Relaxed crystal structures

Fe2Co3Al5 (R-3m), relaxed in r2SCAN:
{"group": "R-3m", "cell": {"a": 4.01, "c": 24.555}, "sites": [["Co", "3a", 0, 0, 0], ["Co", "6c", 0, 0, 0.1995], ["Fe", "6c", 0, 0, 0.4005], ["Al", "6c", 0, 0, 0.0998], ["Al", "6c", 0, 0, 0.3001], ["Al", "3b", 0, 0, 0.5]]}

Cu9Mg7Al9Te25 (P1), relaxed in r2SCAN:
{"group": "P1", "cell": {"a": 15.657, "b": 15.67, "c": 6.16, "alpha": 78.69, "beta": 78.71, "gamma": 88.16}, "sites": [["Al", "1a", 0, 0, 0], ["Cu", "1a", 0.1597, 0.1172, 0.3586], ["Al", "1a", 0.3188, 0.2344, 0.7218], ["Cu", "1a", 0.4772, 0.3556, 0.0828], ["Al", "1a", 0.6365, 0.4746, 0.4434], ["Cu", "1a", 0.7952, 0.5963, 0.8053], ["Al", "1a", 0.9565, 0.7181, 0.1669], ["Cu", "1a", 0.1151, 0.842, 0.5161], ["Al", "1a", 0.2739, 0.9622, 0.8794], ["Cu", "1a", 0.4355, 0.0815, 0.2415], ["Al", "1a", 0.5933, 0.2016, 0.607], ["Cu", "1a", 0.7506, 0.3228, 0.9595], ["Al", "1a", 0.9103, 0.4467, 0.3209], ["Cu", "1a", 0.0709, 0.5662, 0.681], ["Al", "1a", 0.23, 0.6887, 0.0378], ["Cu", "1a", 0.3891, 0.8072, 0.398], ["Al", "1a", 0.5466, 0.9288, 0.7576], ["Cu", "1a", 0.7082, 0.0439, 0.116], ["Mg", "1a", 0.8672, 0.163, 0.4867], ["Mg", "1a", 0.0339, 0.2786, 0.8396], ["Mg", "1a", 0.1929, 0.4024, 0.1997], ["Mg", "1a", 0.3548, 0.5197, 0.5595], ["Mg", "1a", 0.5125, 0.6438, 0.9177], ["Mg", "1a", 0.6743, 0.7614, 0.279], ["Mg", "1a", 0.8329, 0.8855, 0.6312], ["Te", "1a", 0.1367, 0.98, 0.1999], ["Te", "1a", 0.2965, 0.098, 0.5403], ["Te", "1a", 0.4549, 0.2187, 0.9218], ["Te", "1a", 0.614, 0.3381, 0.2655], ["Te", "1a", 0.7735, 0.4604, 0.6413], ["Te", "1a", 0.9337, 0.5836, 0.9817], ["Te", "1a", 0.0936, 0.7035, 0.3614], ["Te", "1a", 0.2522, 0.8255, 0.6991], ["Te", "1a", 0.4103, 0.9446, 0.0809], ["Te", "1a", 0.5736, 0.0647, 0.4211], ["Te", "1a", 0.7252, 0.1839, 0.8137], ["Te", "1a", 0.8876, 0.3107, 0.1469], ["Te", "1a", 0.0473, 0.4304, 0.5146], ["Te", "1a", 0.2077, 0.5517, 0.8658], ["Te", "1a", 0.3664, 0.6711, 0.2325], ["Te", "1a", 0.5259, 0.7922, 0.5822], ["Te", "1a", 0.6854, 0.91, 0.9444], ["Te", "1a", 0.8534, 0.0241, 0.2718], ["Te", "1a", 0.0207, 0.1316, 0.6575], ["Te", "1a", 0.181, 0.2522, 0.032], ["Te", "1a", 0.3401, 0.3709, 0.389], ["Te", "1a", 0.5, 0.4922, 0.7578], ["Te", "1a", 0.6588, 0.612, 0.1116], ["Te", "1a", 0.8198, 0.7327, 0.4802], ["Te", "1a", 0.9808, 0.8584, 0.8326]]}

Cu11Mg3Al19Te37 (P1), relaxed in r2SCAN:
{"group": "P1", "cell": {"a": 18.905, "b": 18.468, "c": 6.027, "alpha": 80.57, "beta": 80.85, "gamma": 88.09}, "sites": [["Al", "1a", 0, 0, 0], ["Cu", "1a", 0.155, 0.0218, 0.4236], ["Al", "1a", 0.3155, 0.0531, 0.8225], ["Cu", "1a", 0.4768, 0.0784, 0.2302], ["Al", "1a", 0.6399, 0.11, 0.6303], ["Al", "1a", 0.9704, 0.1645, 0.4271], ["Cu", "1a", 0.1307, 0.1869, 0.844], ["Al", "1a", 0.2896, 0.2158, 0.2522], ["Cu", "1a", 0.4506, 0.2396, 0.6595], ["Al", "1a", 0.6101, 0.2712, 0.0656], ["Mg", "1a", 0.778, 0.2955, 0.4696], ["Al", "1a", 0.9446, 0.3268, 0.8665], ["Cu", "1a", 0.1039, 0.3508, 0.2762], ["Al", "1a", 0.2634, 0.3778, 0.6824], ["Cu", "1a", 0.4232, 0.4035, 0.0907], ["Al", "1a", 0.5832, 0.4314, 0.4974], ["Al", "1a", 0.9178, 0.4886, 0.3002], ["Cu", "1a", 0.077, 0.5153, 0.7061], ["Al", "1a", 0.2361, 0.5407, 0.1127], ["Cu", "1a", 0.3958, 0.5661, 0.5224], ["Al", "1a", 0.5565, 0.5923, 0.9286], ["Mg", "1a", 0.7248, 0.6208, 0.3328], ["Al", "1a", 0.8919, 0.6498, 0.74], ["Cu", "1a", 0.0504, 0.6813, 0.1384], ["Al", "1a", 0.2084, 0.7029, 0.5406], ["Cu", "1a", 0.3686, 0.7299, 0.9531], ["Al", "1a", 0.5296, 0.7522, 0.3593], ["Al", "1a", 0.8662, 0.8058, 0.1595], ["Al", "1a", 0.1813, 0.8619, 0.9829], ["Cu", "1a", 0.3418, 0.8919, 0.3868], ["Al", "1a", 0.5018, 0.9132, 0.7889], ["Mg", "1a", 0.672, 0.945, 0.2051], ["Al", "1a", 0.8355, 0.9715, 0.6048], ["Te", "1a", 0.0673, 0.0942, 0.1774], ["Te", "1a", 0.2201, 0.119, 0.5791], ["Te", "1a", 0.3865, 0.1472, 0.9918], ["Te", "1a", 0.5419, 0.1731, 0.3932], ["Te", "1a", 0.7081, 0.1951, 0.8342], ["Te", "1a", 0.8752, 0.2241, 0.1759], ["Te", "1a", 0.0406, 0.2567, 0.6052], ["Te", "1a", 0.1932, 0.2821, 0.0137], ["Te", "1a", 0.3608, 0.3095, 0.4204], ["Te", "1a", 0.5128, 0.3353, 0.8279], ["Te", "1a", 0.6795, 0.3703, 0.2145], ["Te", "1a", 0.8469, 0.3986, 0.6471], ["Te", "1a", 0.015, 0.4206, 0.0358], ["Te", "1a", 0.1666, 0.4451, 0.4474], ["Te", "1a", 0.3334, 0.4721, 0.8514], ["Te", "1a", 0.4859, 0.4977, 0.2622], ["Te", "1a", 0.6543, 0.519, 0.687], ["Te", "1a", 0.8217, 0.5472, 0.0485], ["Te", "1a", 0.9879, 0.5841, 0.4645], ["Te", "1a", 0.1394, 0.6087, 0.8808], ["Te", "1a", 0.3068, 0.6347, 0.2812], ["Te", "1a", 0.4588, 0.6595, 0.696], ["Te", "1a", 0.6258, 0.6931, 0.0732], ["Te", "1a", 0.7936, 0.7229, 0.5165], ["Te", "1a", 0.963, 0.7479, 0.8827], ["Te", "1a", 0.1113, 0.7736, 0.3249], ["Te", "1a", 0.2789, 0.797, 0.711], ["Te", "1a", 0.4326, 0.8222, 0.1312], ["Te", "1a", 0.5998, 0.8421, 0.5456], ["Te", "1a", 0.7689, 0.8716, 0.9214], ["Te", "1a", 0.933, 0.9032, 0.3412], ["Te", "1a", 0.0868, 0.9271, 0.7381], ["Te", "1a", 0.2489, 0.9581, 0.1563], ["Te", "1a", 0.4094, 0.9849, 0.5502], ["Te", "1a", 0.5679, 0.0134, 0.9558], ["Te", "1a", 0.7436, 0.049, 0.3716], ["Te", "1a", 0.8998, 0.0712, 0.7744]]}

Co7Al8 (P4/m), relaxed in r2SCAN:
{"group": "P4/m", "cell": {"a": 6.44, "c": 8.415}, "sites": [["Al", "1a", 0, 0, 0], ["Co", "2g", 0, 0, 0.3245], ["Co", "4j", 0.3933, 0.198, 0], ["Co", "8l", 0.3962, 0.2018, 0.3353], ["Al", "2h", 0.5, 0.5, 0.1666], ["Al", "1d", 0.5, 0.5, 0.5], ["Al", "8l", 0.1047, 0.3143, 0.1731], ["Al", "4k", 0.0973, 0.2986, 0.5]]}

Co7Al8 (P4/m), relaxed in BEEF-vdW:
{"group": "P4/m", "cell": {"a": 6.46, "c": 8.573}, "sites": [["Al", "1a", 0, 0, 0], ["Co", "2g", 0, 0, 0.3258], ["Co", "4j", 0.3946, 0.1973, 0], ["Co", "8l", 0.3971, 0.2017, 0.3356], ["Al", "2h", 0.5, 0.5, 0.1653], ["Al", "1d", 0.5, 0.5, 0.5], ["Al", "8l", 0.1043, 0.3122, 0.1724], ["Al", "4k", 0.0975, 0.2981, 0.5]]}

Co2AlSi2 (P-3m1), relaxed in BEEF-vdW:
{"group": "P-3m1", "cell": {"a": 3.931, "c": 4.638}, "sites": [["Al", "1a", 0, 0, 0], ["Si", "2d", "1/3", "2/3", 0.6522], ["Co", "2d", "1/3", "2/3", 0.1632]]}

Co2AlGe2 (P-3m1), relaxed in BEEF-vdW:
{"group": "P-3m1", "cell": {"a": 4.091, "c": 4.789}, "sites": [["Al", "1a", 0, 0, 0], ["Ge", "2d", "1/3", "2/3", 0.6561], ["Co", "2d", "1/3", "2/3", 0.155]]}

Ni5Al3Si7 (C2), relaxed in BEEF-vdW:
{"group": "I2", "cell": {"a": 8.652, "b": 5.485, "c": 8.692, "beta": 90.24}, "sites": [["Al", "2a", 0, 0, 0], ["Al", "4c", 0.5988, 0.001, 0.2002], ["Si", "4c", 0.1993, 0.0003, 0.3983], ["Si", "2a", 0, 0.4969, 0], ["Si", "4c", 0.5997, 0.5009, 0.2045], ["Si", "4c", 0.1976, 0.5043, 0.4023], ["Ni", "4c", 0.1078, 0.2509, 0.202], ["Ni", "4c", 0.7035, 0.2428, 0.4058], ["Ni", "2b", 0.5, 0.2661, 0]]}

Ni5Al3Si7 (C2), relaxed in r2SCAN:
{"group": "I2", "cell": {"a": 8.581, "b": 5.421, "c": 8.599, "beta": 90.09}, "sites": [["Al", "2a", 0, 0, 0], ["Al", "4c", 0.5989, 0.0012, 0.2003], ["Si", "4c", 0.1993, 0.0012, 0.3986], ["Si", "2a", 0, 0.4976, 0], ["Si", "4c", 0.5998, 0.5009, 0.2038], ["Si", "4c", 0.1979, 0.5037, 0.402], ["Ni", "4c", 0.1077, 0.2511, 0.2018], ["Ni", "4c", 0.7034, 0.2434, 0.4056], ["Ni", "2b", 0.5, 0.2657, 0]]}

Ni5Al4Si6 (I-4), no spin, relaxed in r2SCAN:
{"group": "I-4", "cell": {"a": 8.625, "c": 5.453}, "sites": [["Ni", "2a", 0, 0, 0], ["Ni", "8g", 0.0969, 0.3054, 0.4925], ["Al", "8g", 0.1008, 0.7994, 0.75], ["Si", "2c", 0, 0.5, 0.25], ["Si", "2d", 0, 0.5, 0.75], ["Si", "8g", 0.1017, 0.802, 0.2518]]}

Ni5Al4Si6H (P1), no spin, relaxed in r2SCAN:
{"group": "P1", "cell": {"a": 6.726, "b": 6.689, "c": 5.487, "alpha": 65.7, "beta": 65.96, "gamma": 80.99}, "sites": [["Al", "1a", 0, 0, 0], ["Al", "1a", 0.7889, 0.6014, 0.8122], ["Al", "1a", 0.2078, 0.3908, 0.1931], ["Al", "1a", 0.3953, 0.7979, 0.4056], ["Si", "1a", 0.5997, 0.1958, 0.6021], ["Si", "1a", 0.0017, -0.0032, 0.4979], ["Si", "1a", 0.7883, 0.6131, 0.2904], ["Si", "1a", 0.2012, 0.3957, 0.7088], ["Si", "1a", 0.5995, 0.1973, 0.1024], ["Si", "1a", 0.3957, 0.7932, 0.9068], ["Ni", "1a", 0.3094, 0.0963, 0.0388], ["Ni", "1a", 0.6951, 0.9065, 0.4559], ["Ni", "1a", 0.0955, 0.6963, 0.8541], ["Ni", "1a", 0.8928, 0.298, 0.6475], ["Ni", "1a", 0.4974, 0.4877, 0.268], ["H", "1a", 0.9842, 0.5247, 0.467]]}

Ni5Al3Si7 (I-4m2), relaxed in r2SCAN:
{"group": "I-4m2", "cell": {"a": 3.832, "c": 27.237}, "sites": [["Al", "2a", 0, 0, 0], ["Al", "4e", 0, 0, 0.1994], ["Si", "4e", 0, 0, 0.4002], ["Si", "2b", 0, 0, 0.5], ["Si", "4e", 0, 0, 0.0995], ["Si", "4e", 0, 0, 0.3003], ["Ni", "2c", 0, 0.5, 0.25], ["Ni", "4f", 0, 0.5, 0.0517], ["Ni", "4f", 0, 0.5, 0.6468]]}

Ni5Al3Si7 (Cmmm), relaxed in r2SCAN:
{"group": "Cmmm", "cell": {"a": 7.666, "b": 7.737, "c": 13.425}, "sites": [["Ni", "8m", 0.25, 0.25, 0.0978], ["Ni", "4k", 0, 0, 0.3075], ["Ni", "4l", 0, 0.5, 0.307], ["Ni", "4f", 0.25, 0.25, 0.5], ["Al", "4g", 0.2122, 0, 0], ["Si", "4i", 0, 0.3061, 0], ["Al", "8n", 0, 0.2503, 0.2005], ["Si", "8o", 0.2485, 0, 0.2006], ["Si", "8n", 0, 0.2502, 0.4013], ["Si", "8o", 0.25, 0, 0.4013]]}
